Relaxed crystal structures

CrMoO3 (R-3), relaxed in r2SCANh:
{"group": "R-3", "cell": {"a": 4.885, "c": 15.063}, "sites": [["Mo", "6c", 0, 0, 0.3427], ["Cr", "6c", 0, 0, 0.1561], ["O", "18f", 0.3165, 0.0097, 0.2445]]}
